Computed properties of Ir3PtAl4 (R-3m)

This crystal was derived from Ru3PtAl4 (R-3m; itself a constructed crystal) by replacing Ru by Ir.

Method
Structure relaxed by r2SCAN in the program VASP. Also run on that structure: the hybrid HSE06 (VASP). Relaxed separately: PBEsol (GPAW) and the machine-learned potential PET-OMat-S.

Computing times, on virtual CPUs of a shared Intel Xeon server
Method | k-points | One run
r2SCAN (VASP) | 10×10×10 | not given
r2SCAN (GPAW) | 10×10×10 | 9.3 min on 8 CPUs
PBEsol (GPAW) | 10×10×10 | 2.3 min on 8 CPUs
r2SCAN+rVV10 (VASP) | 10×10×10 | not given
TM (VASP) | 10×10×10 | not given
HSE06 (VASP) | 8×8×8 | not given
PET-OMat-S | n/a | under 1 s on 1 CPU
One run is the wall time to compute the 8-atom cell from scratch, at fixed geometry with those k-points, plus any analysis of its bands, orbitals and charges, which differs between methods. HSE06 (VASP) takes its exact exchange from every second k-point along each axis.

A machine-learned potential finds that this structure, once disturbed, distorts and gains at least 34 meV per atom. HSE06 tends to make a metal's bands too wide and its moments too large, so a GGA is often nearer to measurement. The density of states is a broadened average over interpolated bands, and can be 20% or more from the value at the Fermi level itself.

Structure
The crystal is trigonal (R-3m). Its primitive cell in POSCAR format:
Ir3PtAl4
1.0
-2.1312 -3.6914 0
4.2624 0 0
0 2.4609 6.965
Al Ir Pt
4 3 1
Direct
0.2477 0.1239 0.3716
0.7523 0.8761 0.6284
0.748 0.374 0.122
0.252 0.626 0.878
0 0 0
0.5009 0.2505 0.7514
0.4991 0.7495 0.2486
0 0.5 0.5

Properties
Formation energy (eV/atom): r2SCAN gives −0.989, PBEsol gives −0.859, PET-OMat-S gives −0.897
Volume per atom (Å³): r2SCAN gives 13.70, PBEsol gives 13.69, PET-OMat-S gives 14.00
Density of states at E_F (states/eV per atom): r2SCAN gives 0.70, HSE06 gives 0.51, PBEsol gives 0.72

It has no band gap in r2SCAN, and the states at the Fermi level are mainly Ir d and Pt d. It has none in HSE06 either.

Stability
At 0 K, PET-OMat-S finds it unstable against strain.